Relaxed structures: amorphous Al0.9Zn0.1O1.45 on GaN

The learned potential PET-MAD made the insulator by melting and quenching. DFT then relaxed each cell, the stacks only partly.

A periodic stack with two interfaces, and hydrogen caps where the channel is cut (Al48Ga120H18N120O86Zn5), relaxed in r2SCAN:
397
Lattice="9.5674 5.5237 0 -9.5674 5.5237 0 0 0 45.7768" pbc="T T T"
Ga -9.535 5.534 0.024
Ga 3.203 5.468 0.028
Ga -4.718 8.229 0.03
Ga -1.596 8.27 0.014
Ga -1.649 2.726 0.135
Ga 1.636 2.7 0.102
Ga 6.372 5.506 0.093
N 0.018 7.3 0.539
N -7.95 4.589 0.625
N -4.719 4.572 0.63
N 1.586 4.573 0.623
N 3.174 7.328 0.587
N -1.562 10.133 0.638
N 0 1.827 0.652
N -1.585 4.572 0.66
N 4.784 4.558 0.673
N -6.325 7.337 0.66
N 6.34 7.33 0.711
N -3.148 7.356 0.703
Ga 0.005 7.351 2.548
Ga -0.003 1.837 2.615
Ga -7.965 4.601 2.582
Ga -4.767 4.598 2.57
Ga -1.595 4.61 2.596
Ga 1.588 4.607 2.588
Ga 4.782 4.594 2.611
Ga -6.362 7.358 2.604
Ga -3.185 7.362 2.615
Ga 3.19 7.365 2.567
Ga 6.364 7.364 2.624
Ga -1.59 10.128 2.599
N 0 0 3.237
N -4.784 2.762 3.237
N -1.595 2.762 3.237
N 1.595 2.762 3.237
N 4.784 2.762 3.237
N -6.378 5.524 3.237
N -3.189 5.524 3.237
N 0 5.524 3.237
N 3.189 5.524 3.237
N 6.378 5.524 3.237
N -1.595 8.286 3.237
N 1.595 8.286 3.237
Ga 0 0 5.194
Ga -4.784 2.762 5.194
Ga -1.595 2.762 5.194
Ga 1.595 2.762 5.194
Ga 4.784 2.762 5.194
Ga -6.378 5.524 5.194
Ga -3.189 5.524 5.194
Ga 0 5.524 5.194
Ga 3.189 5.524 5.194
Ga 6.378 5.524 5.194
Ga -1.595 8.286 5.194
Ga 1.595 8.286 5.194
N -3.189 1.841 5.835
N 0 1.841 5.835
N 3.189 1.841 5.835
N -7.973 4.603 5.835
N -4.784 4.603 5.835
N -1.595 4.603 5.835
N 1.595 4.603 5.835
N 4.784 4.603 5.835
N 7.973 4.603 5.835
N -3.189 7.365 5.835
N 0 7.365 5.835
N 3.189 7.365 5.835
Ga -3.189 1.841 7.792
Ga 0 1.841 7.792
Ga 3.189 1.841 7.792
Ga -7.973 4.603 7.792
Ga -4.784 4.603 7.792
Ga -1.595 4.603 7.792
Ga 1.595 4.603 7.792
Ga 4.784 4.603 7.792
Ga 7.973 4.603 7.792
Ga -3.189 7.365 7.792
Ga 0 7.365 7.792
Ga 3.189 7.365 7.792
N 0 0 8.432
N -4.784 2.762 8.432
N -1.595 2.762 8.432
N 1.595 2.762 8.432
N 4.784 2.762 8.432
N -6.378 5.524 8.432
N -3.189 5.524 8.432
N 0 5.524 8.432
N 3.189 5.524 8.432
N 6.378 5.524 8.432
N -1.595 8.286 8.432
N 1.595 8.286 8.432
Ga 0 0 10.389
Ga -4.784 2.762 10.389
Ga -1.595 2.762 10.389
Ga 1.595 2.762 10.389
Ga 4.784 2.762 10.389
Ga -6.378 5.524 10.389
Ga -3.189 5.524 10.389
Ga 0 5.524 10.389
Ga 3.189 5.524 10.389
Ga 6.378 5.524 10.389
Ga -1.595 8.286 10.389
Ga 1.595 8.286 10.389
N -3.189 1.841 11.029
N 0 1.841 11.029
N 3.189 1.841 11.029
N -7.973 4.603 11.029
N -4.784 4.603 11.029
N -1.595 4.603 11.029
N 1.595 4.603 11.029
N 4.784 4.603 11.029
N 7.973 4.603 11.029
N -3.189 7.365 11.029
N 0 7.365 11.029
N 3.189 7.365 11.029
H -3.189 1.841 12.049
H 0 1.841 12.049
H 3.189 1.841 12.049
H -7.973 4.603 12.049
H -1.595 4.603 12.049
H 4.784 4.603 12.049
H -3.189 7.365 12.049
H 0 7.365 12.049
H 3.189 7.365 12.049
H -3.189 1.841 16.009
H 0 1.841 16.009
H 3.189 1.841 16.009
H -7.973 4.603 16.009
H -1.595 4.603 16.009
H 4.784 4.603 16.009
H -3.189 7.365 16.009
H 0 7.365 16.009
H 3.189 7.365 16.009
N -3.189 1.841 17.029
N 0 1.841 17.029
N 3.189 1.841 17.029
N -7.973 4.603 17.029
N -4.784 4.603 17.029
N -1.595 4.603 17.029
N 1.595 4.603 17.029
N 4.784 4.603 17.029
N 7.973 4.603 17.029
N -3.189 7.365 17.029
N 0 7.365 17.029
N 3.189 7.365 17.029
Ga 0 0 17.669
Ga -4.784 2.762 17.669
Ga -1.595 2.762 17.669
Ga 1.595 2.762 17.669
Ga 4.784 2.762 17.669
Ga -6.378 5.524 17.669
Ga -3.189 5.524 17.669
Ga 0 5.524 17.669
Ga 3.189 5.524 17.669
Ga 6.378 5.524 17.669
Ga -1.595 8.286 17.669
Ga 1.595 8.286 17.669
N 0 0 19.626
N -4.784 2.762 19.626
N -1.595 2.762 19.626
N 1.595 2.762 19.626
N 4.784 2.762 19.626
N -6.378 5.524 19.626
N -3.189 5.524 19.626
N 0 5.524 19.626
N 3.189 5.524 19.626
N 6.378 5.524 19.626
N -1.595 8.286 19.626
N 1.595 8.286 19.626
Ga -3.189 1.841 20.266
Ga 0 1.841 20.266
Ga 3.189 1.841 20.266
Ga -7.973 4.603 20.266
Ga -4.784 4.603 20.266
Ga -1.595 4.603 20.266
Ga 1.595 4.603 20.266
Ga 4.784 4.603 20.266
Ga 7.973 4.603 20.266
Ga -3.189 7.365 20.266
Ga 0 7.365 20.266
Ga 3.189 7.365 20.266
N -3.189 1.841 22.223
N 0 1.841 22.223
N 3.189 1.841 22.223
N -7.973 4.603 22.223
N -4.784 4.603 22.223
N -1.595 4.603 22.223
N 1.595 4.603 22.223
N 4.784 4.603 22.223
N 7.973 4.603 22.223
N -3.189 7.365 22.223
N 0 7.365 22.223
N 3.189 7.365 22.223
Ga 0 0 22.863
Ga -4.784 2.762 22.863
Ga -1.595 2.762 22.863
Ga 1.595 2.762 22.863
Ga 4.784 2.762 22.863
Ga -6.378 5.524 22.863
Ga -3.189 5.524 22.863
Ga 0 5.524 22.863
Ga 3.189 5.524 22.863
Ga 6.378 5.524 22.863
Ga -1.595 8.286 22.863
Ga 1.595 8.286 22.863
N 0 0 24.82
N -4.784 2.762 24.82
N -1.595 2.762 24.82
N 1.595 2.762 24.82
N 4.784 2.762 24.82
N -6.378 5.524 24.82
N -3.189 5.524 24.82
N 0 5.524 24.82
N 3.189 5.524 24.82
N 6.378 5.524 24.82
N -1.595 8.286 24.82
N 1.595 8.286 24.82
Ga 0.003 1.836 25.438
Ga 3.175 1.85 25.445
Ga -3.186 7.35 25.45
Ga -7.971 4.605 25.515
Ga -4.785 4.618 25.505
Ga -1.599 4.627 25.477
Ga 1.596 4.604 25.457
Ga 4.788 4.62 25.456
Ga 7.975 4.612 25.501
Ga 0.005 7.364 25.453
Ga 3.178 7.374 25.475
Ga 6.372 7.356 25.451
N -0.03 1.838 27.357
N 3.125 1.915 27.365
N 1.605 4.626 27.388
N -1.611 4.667 27.436
N 4.793 4.675 27.39
N -3.203 7.339 27.371
N 0.004 7.368 27.369
N 3.152 7.409 27.442
N 6.352 7.373 27.388
N -7.964 4.627 27.508
N -4.815 4.648 27.498
N 7.984 4.621 27.489
Ga -1.603 2.796 27.895
Ga 4.765 2.803 27.9
Ga 1.509 2.795 28.045
Ga 3.185 5.55 28.019
Ga -1.601 8.253 27.982
Ga 4.759 8.296 28.011
Ga 0.011 0.041 28.137
Ga 0.025 5.537 28.057
Ga -6.397 5.649 28.11
Ga 6.377 5.55 28.137
Ga 1.533 8.287 28.126
Ga -3.21 5.563 28.2
O -1.731 2.764 29.734
O -4.614 8.28 29.659
O 0.936 3.096 29.804
O -1.616 7.906 29.782
O 0.314 5.641 29.883
O 3.051 5.688 29.883
O -6.495 6.257 29.88
O 4.944 8.04 29.899
O 1.148 8.163 29.94
O 0.226 0.462 29.952
O 6.33 5.434 29.984
O -3.327 5.125 30.051
Al -3.178 3.396 30.515
Zn -3.053 8.891 30.624
Al -0.394 2.022 30.689
Al 1.712 4.546 30.65
Al -0.39 7.073 30.7
Al 4.083 6.747 30.847
Al -5.564 7.539 30.95
Al -7.804 6.085 31.069
O 3.068 3.492 31.291
Al 1.655 8.52 31.561
Al 6.737 5.863 31.668
O -3.884 7.319 31.788
Al -3.091 5.64 31.943
O -1.376 6.091 31.944
O -1.78 1.71 31.962
O 0.758 1.721 32.042
O -7.656 4.607 31.98
O 3.08 7.649 31.995
O -3.046 3.834 32.2
O 7.432 4.352 32.167
O 5.14 6.402 32.229
O 1.189 4.967 32.333
O -6.297 6.59 32.349
O 0.08 8.079 32.268
Zn 2.668 3.8 33.11
Al -0.266 5.479 33.163
Al -1.208 8.869 33.236
Al -6.676 5.254 33.407
Al -2.134 2.79 33.473
Al -4.089 7.506 33.544
Al 4.247 7.612 33.481
O -3.682 5.783 33.735
Al 0.695 1.579 33.768
O -5.683 3.884 33.904
O 4.315 3.154 34.079
O -2.563 8.132 34.148
O -1.026 4.215 34.168
O -8.212 5.513 34.301
O -0.932 1.665 34.431
O -3.647 2.228 34.375
O 1.727 2.745 34.55
O 0.11 6.431 34.625
O 3.168 6.77 34.618
O -0.757 9.504 34.896
Al -4.61 4.905 34.975
O -5.827 6.197 35.151
Al 3.282 2.369 35.301
Al 1.628 6.993 35.398
Al 0.678 10.158 35.642
Al -2.253 8.909 35.689
Al -0.086 4.918 35.778
Al -0.823 1.795 36.16
Al -3.893 2.345 36.162
O -4.062 4.047 36.346
Zn 3.518 5.253 36.297
O 6.279 4.583 36.425
O 1.568 5.55 36.405
O 1.337 8.599 36.376
O 0.233 0.464 36.718
O -0.158 3.301 36.67
O 3.63 3.34 36.7
O -2.4 1.632 36.916
O 4.501 6.838 37.032
O -2.434 7.785 37.025
O -0.915 5.507 37.364
Zn -4.239 8.585 37.463
Al 6.805 5.606 37.758
Al -0.359 4.071 38.237
Al -1.491 6.924 38.183
Al 1.411 8.573 38.207
Al 0.108 0.199 38.514
O 8.169 4.986 38.577
Al 4.323 6.923 38.813
O 1.466 10.2 38.783
O -0.06 7.816 38.947
O 2.981 8.178 38.892
O 5.663 5.703 39.068
O 1.11 4.142 39.16
O 4.94 2.912 39.367
O -2.675 6.331 39.44
O 0.693 1.522 39.503
O -1.261 3.24 39.537
O -5.446 5.625 39.493
O -4.219 2.877 39.58
O 3.33 5.617 39.653
Al -5.638 3.888 39.776
Zn -7.251 6.166 39.868
Al 4.735 4.555 40.044
Al -4.288 6.859 40.017
Al 1.688 5.421 40.343
Al 0.475 3.009 40.43
Al -2.701 2.843 40.505
O -0.182 5.792 40.495
Al -0.028 7.595 40.826
Al -1.857 5.769 40.916
O 1.721 7.044 41.298
O -6.152 4.004 41.526
O 1.74 4.079 41.534
O -2.272 4.267 41.687
O 4.999 4.357 41.688
O 6.632 7.165 41.675
O -1.714 7.349 41.709
O 0.429 9.15 41.653
O -7.305 6.439 41.812
O -4.305 6.555 41.792
O -0.145 2.482 42.074
Al 2.124 8.491 42.188
Al -5.791 5.654 42.368
Al 0.975 1.341 42.918
Al -1.158 3.713 42.971
Al -2.92 7.393 43.098
Al 1.737 4.184 43.256
Al 4.884 4.47 43.338
Al 6.183 7.266 43.3
Al -0.123 9.368 43.297
O 0.099 4.761 43.828
O -9.433 5.545 43.851
O 4.754 8.053 43.903
O 1.422 8.52 43.862
O -1.546 8.575 43.949
O 1.667 2.562 44.019
O 3.211 4.925 43.96
O -6.109 5.501 44.012
O 6.063 5.62 44.033
O -2.641 5.929 44.034
O -4.259 8.383 43.982
O -1.985 2.658 44.088
Ga -0.036 5.424 45.68
Ga -3.146 5.532 45.724
Ga 1.618 8.275 45.721
Ga 4.777 8.273 45.695
Ga -6.308 5.489 45.766

A periodic stack with two interfaces, and hydrogen caps where the channel is cut (Al48Ga120H18N120O86Zn5), relaxed in r2SCAN:
397
Lattice="9.5674 5.5237 0 -9.5674 5.5237 0 0 0 46.012" pbc="T T T"
Ga -1.567 2.756 0.034
Ga 4.719 2.768 0.038
Ga -3.199 5.471 0.036
Ga -0.034 5.537 0.015
Ga 3.195 5.514 0.018
Ga 4.74 8.271 0.009
Ga 6.332 5.502 0.066
Ga -1.596 8.302 0.066
N 1.567 4.568 0.539
N 1.581 10.111 0.512
N 0.007 1.818 0.65
N -3.195 1.855 0.584
N -3.214 7.344 0.568
N -4.806 4.587 0.661
N -1.593 4.591 0.676
N 4.754 4.589 0.72
N 7.932 4.597 0.71
N -6.412 7.342 0.69
N 3.182 7.348 0.687
N -0.006 7.36 0.67
Ga 1.594 10.125 2.545
Ga -3.191 1.846 2.581
Ga 0.006 1.839 2.591
Ga 3.181 1.839 2.611
Ga -4.79 4.601 2.6
Ga -1.592 4.602 2.613
Ga 1.592 4.594 2.558
Ga 4.779 4.602 2.626
Ga 7.969 4.606 2.625
Ga -3.195 7.364 2.576
Ga 0.003 7.366 2.608
Ga 3.188 7.364 2.61
N 0 0 3.237
N -4.784 2.762 3.237
N -1.595 2.762 3.237
N 1.595 2.762 3.237
N 4.784 2.762 3.237
N -6.378 5.524 3.237
N -3.189 5.524 3.237
N 0 5.524 3.237
N 3.189 5.524 3.237
N 6.378 5.524 3.237
N -1.595 8.286 3.237
N 1.595 8.286 3.237
Ga 0 0 5.194
Ga -4.784 2.762 5.194
Ga -1.595 2.762 5.194
Ga 1.595 2.762 5.194
Ga 4.784 2.762 5.194
Ga -6.378 5.524 5.194
Ga -3.189 5.524 5.194
Ga 0 5.524 5.194
Ga 3.189 5.524 5.194
Ga 6.378 5.524 5.194
Ga -1.595 8.286 5.194
Ga 1.595 8.286 5.194
N -3.189 1.841 5.835
N 0 1.841 5.835
N 3.189 1.841 5.835
N -7.973 4.603 5.835
N -4.784 4.603 5.835
N -1.595 4.603 5.835
N 1.595 4.603 5.835
N 4.784 4.603 5.835
N 7.973 4.603 5.835
N -3.189 7.365 5.835
N 0 7.365 5.835
N 3.189 7.365 5.835
Ga -3.189 1.841 7.791
Ga 0 1.841 7.791
Ga 3.189 1.841 7.791
Ga -7.973 4.603 7.791
Ga -4.784 4.603 7.791
Ga -1.595 4.603 7.791
Ga 1.595 4.603 7.791
Ga 4.784 4.603 7.791
Ga 7.973 4.603 7.791
Ga -3.189 7.365 7.791
Ga 0 7.365 7.791
Ga 3.189 7.365 7.791
N 0 0 8.432
N -4.784 2.762 8.432
N -1.595 2.762 8.432
N 1.595 2.762 8.432
N 4.784 2.762 8.432
N -6.378 5.524 8.432
N -3.189 5.524 8.432
N 0 5.524 8.432
N 3.189 5.524 8.432
N 6.378 5.524 8.432
N -1.595 8.286 8.432
N 1.595 8.286 8.432
Ga 0 0 10.389
Ga -4.784 2.762 10.389
Ga -1.595 2.762 10.389
Ga 1.595 2.762 10.389
Ga 4.784 2.762 10.389
Ga -6.378 5.524 10.389
Ga -3.189 5.524 10.389
Ga 0 5.524 10.389
Ga 3.189 5.524 10.389
Ga 6.378 5.524 10.389
Ga -1.595 8.286 10.389
Ga 1.595 8.286 10.389
N -3.189 1.841 11.029
N 0 1.841 11.029
N 3.189 1.841 11.029
N -7.973 4.603 11.029
N -4.784 4.603 11.029
N -1.595 4.603 11.029
N 1.595 4.603 11.029
N 4.784 4.603 11.029
N 7.973 4.603 11.029
N -3.189 7.365 11.029
N 0 7.365 11.029
N 3.189 7.365 11.029
H -3.189 1.841 12.049
H 0 1.841 12.049
H 3.189 1.841 12.049
H -7.973 4.603 12.049
H -1.595 4.603 12.049
H 4.784 4.603 12.049
H -3.189 7.365 12.049
H 0 7.365 12.049
H 3.189 7.365 12.049
H -3.189 1.841 16.009
H 0 1.841 16.009
H 3.189 1.841 16.009
H -7.973 4.603 16.009
H -1.595 4.603 16.009
H 4.784 4.603 16.009
H -3.189 7.365 16.009
H 0 7.365 16.009
H 3.189 7.365 16.009
N -3.189 1.841 17.029
N 0 1.841 17.029
N 3.189 1.841 17.029
N -7.973 4.603 17.029
N -4.784 4.603 17.029
N -1.595 4.603 17.029
N 1.595 4.603 17.029
N 4.784 4.603 17.029
N 7.973 4.603 17.029
N -3.189 7.365 17.029
N 0 7.365 17.029
N 3.189 7.365 17.029
Ga 0 0 17.669
Ga -4.784 2.762 17.669
Ga -1.595 2.762 17.669
Ga 1.595 2.762 17.669
Ga 4.784 2.762 17.669
Ga -6.378 5.524 17.669
Ga -3.189 5.524 17.669
Ga 0 5.524 17.669
Ga 3.189 5.524 17.669
Ga 6.378 5.524 17.669
Ga -1.595 8.286 17.669
Ga 1.595 8.286 17.669
N 0 0 19.626
N -4.784 2.762 19.626
N -1.595 2.762 19.626
N 1.595 2.762 19.626
N 4.784 2.762 19.626
N -6.378 5.524 19.626
N -3.189 5.524 19.626
N 0 5.524 19.626
N 3.189 5.524 19.626
N 6.378 5.524 19.626
N -1.595 8.286 19.626
N 1.595 8.286 19.626
Ga -3.189 1.841 20.266
Ga 0 1.841 20.266
Ga 3.189 1.841 20.266
Ga -7.973 4.603 20.266
Ga -4.784 4.603 20.266
Ga -1.595 4.603 20.266
Ga 1.595 4.603 20.266
Ga 4.784 4.603 20.266
Ga 7.973 4.603 20.266
Ga -3.189 7.365 20.266
Ga 0 7.365 20.266
Ga 3.189 7.365 20.266
N -3.189 1.841 22.223
N 0 1.841 22.223
N 3.189 1.841 22.223
N -7.973 4.603 22.223
N -4.784 4.603 22.223
N -1.595 4.603 22.223
N 1.595 4.603 22.223
N 4.784 4.603 22.223
N 7.973 4.603 22.223
N -3.189 7.365 22.223
N 0 7.365 22.223
N 3.189 7.365 22.223
Ga 0 0 22.863
Ga -4.784 2.762 22.863
Ga -1.595 2.762 22.863
Ga 1.595 2.762 22.863
Ga 4.784 2.762 22.863
Ga -6.378 5.524 22.863
Ga -3.189 5.524 22.863
Ga 0 5.524 22.863
Ga 3.189 5.524 22.863
Ga 6.378 5.524 22.863
Ga -1.595 8.286 22.863
Ga 1.595 8.286 22.863
N 0 0 24.82
N -4.784 2.762 24.82
N -1.595 2.762 24.82
N 1.595 2.762 24.82
N 4.784 2.762 24.82
N -6.378 5.524 24.82
N -3.189 5.524 24.82
N 0 5.524 24.82
N 3.189 5.524 24.82
N 6.378 5.524 24.82
N -1.595 8.286 24.82
N 1.595 8.286 24.82
Ga 0.002 1.838 25.434
Ga -1.576 4.598 25.432
Ga 1.585 4.608 25.445
Ga -3.183 1.851 25.47
Ga -7.961 4.612 25.535
Ga -4.787 4.602 25.457
Ga 4.784 4.61 25.456
Ga 7.966 4.6 25.469
Ga -6.369 7.356 25.455
Ga -3.183 7.372 25.467
Ga -0.004 7.372 25.522
Ga 3.186 7.383 25.513
N 0.041 1.821 27.349
N -1.522 4.59 27.332
N -3.15 1.883 27.412
N -4.759 4.609 27.376
N 1.579 4.618 27.367
N 4.78 4.641 27.393
N 7.938 4.606 27.406
N -6.334 7.364 27.383
N -3.178 7.372 27.424
N -0.018 7.405 27.514
N 3.184 7.432 27.516
N -7.937 4.66 27.561
Ga 1.619 2.761 27.927
Ga -3.127 5.498 27.917
Ga -1.515 2.764 28.026
Ga 4.802 2.783 28.005
Ga 3.164 5.549 28.003
Ga 9.51 5.541 28.039
Ga 6.356 5.575 28.041
Ga -4.724 2.818 28.095
Ga 0.005 5.522 28.096
Ga -6.255 5.575 28.179
Ga -1.645 8.321 28.157
Ga 1.561 8.346 28.221
O -2.777 5.191 29.666
O 1.807 2.606 29.775
O -0.97 2.862 29.801
O 2.902 5.345 29.803
O 8.987 5.772 29.825
O -4.418 2.95 29.938
O 4.659 2.974 29.852
O -5.507 5.661 29.894
O 6.249 5.785 29.891
O -0.066 5.477 29.968
O -2.1 8.706 29.952
O 1.271 8.352 30.092
Al 3.1 3.687 30.418
Al -1.394 4.433 30.54
Al 0.384 1.712 30.591
Al -4.083 4.727 30.806
Al 7.655 4.85 30.766
Zn 1.464 6.436 30.794
Al 5.435 7.027 30.911
O -7.955 5.683 31.002
Al -3.563 8.211 31.024
Al 0.955 9.61 31.345
Al -6.287 5.857 31.517
O -2.615 4.024 31.777
O -3.771 6.605 31.761
O 6.383 4.175 31.975
O 3.941 6.906 31.985
O 0.391 2.544 32.112
O 3.412 3.845 32.06
O -5.411 4.394 32.055
O -0.587 10.182 32.123
O 6.618 6.905 32.244
O 1.638 5.839 32.671
O 1.789 8.839 32.739
Al 3.337 5.337 32.879
O -1.221 6.472 32.861
O -6.523 6.845 32.922
Al 3.641 8.479 32.959
Al 6.164 5.453 33.177
Al -2.776 3.132 33.295
Al 1.53 2.245 33.364
Al -2.908 6.351 33.401
Al 0.164 5.794 33.613
Al 9.047 5.269 33.808
O -4.395 2.789 33.923
O 4.667 5.307 34.106
O 0.681 0.947 34.334
O -2.712 4.796 34.31
O 7.395 5.438 34.441
Al -5.694 7.372 34.443
O -3.969 7.422 34.371
Al 1.274 8.431 34.384
O -1.716 2.515 34.55
O 2.589 3.167 34.547
O 0.133 4.45 34.757
O 0.606 6.938 34.895
O 2.979 8.287 34.86
O -0.064 9.456 34.868
Al -1.492 4.132 35.449
Al 4.66 7.86 35.527
O -6.488 6.38 35.696
Zn 6.003 4.734 35.763
Al -2.038 1.539 35.974
Zn 1.637 3.976 36.027
Al 1.266 0.937 36.077
O 5.777 6.669 36.241
Zn -6.442 4.597 36.276
Al 0.223 6.432 36.501
Al -0.387 9.727 36.642
O -0.686 0.623 36.725
O -1.185 5.406 36.791
O -5.058 3.491 36.87
O -8.246 4.8 36.869
O 0.985 2.459 36.954
O -1.859 3.063 36.955
O -2.27 9.68 37.145
O 1.769 5.804 37.218
O -0.162 7.963 37.311
Al -1.673 4.384 38.207
Al -0.08 1.833 38.294
Al -4.799 3.48 38.574
Al 2.635 6.435 38.632
Al 7.286 4.567 38.843
O -3.277 4.187 39.049
O 4.252 7.339 39.048
Al -0.255 7.471 39.005
O 1.247 1.303 39.282
O -0.643 3.319 39.293
O 8.147 6.09 39.25
O -0.781 5.836 39.367
O 1.535 7.645 39.404
O -5.964 4.423 39.626
O -1.224 8.837 39.601
O 3.261 5.199 39.685
O 5.815 4.597 39.893
Al 4.901 6.178 40.334
O -4.406 7.154 40.268
Al 2.375 8.87 40.443
Al -0.31 4.575 40.542
Al -5.333 5.782 40.688
Al 1.302 0.76 40.844
Al -1.63 0.998 40.926
Zn -3.177 3.634 40.925
O 1.086 10.028 40.883
Al 5.316 3.167 40.964
O 6.318 7.19 41.02
Al -0.46 9.258 41.12
Al 2.756 4.723 41.264
O 1.096 4.746 41.512
O -6.73 6.408 41.728
O -0.093 1.587 41.753
O -1.582 4.362 41.778
O 8.105 4.973 41.833
O 3.009 8.134 41.833
O -4.487 4.752 41.85
O -0.254 7.749 41.876
O 3.64 3.343 41.953
O 4.146 5.789 41.987
O 6.087 3.584 42.487
Al 3.191 1.906 43.216
Al 4.69 4.512 43.339
Al 3.267 7.253 43.275
Al 7.48 4.391 43.377
Al -0.062 1.714 43.508
Al -4.789 4.556 43.518
Al -1.573 4.569 43.478
Al -0.032 7.413 43.513
O 1.574 2.172 44.087
O -1.138 2.98 44.201
O -3.162 4.928 44.24
O 3.474 5.688 44.236
O 8.97 5.715 44.227
O -5.875 5.813 44.179
O -0.48 5.792 44.186
O 1.601 7.699 44.188
O 4.388 8.45 44.179
O 4.2 2.998 44.311
O 6.183 5.207 44.281
O -1.259 8.54 44.259
Ga 1.604 2.695 45.953
Ga 9.486 5.496 45.993
Ga -6.361 5.551 45.985
Ga 1.609 8.224 45.987
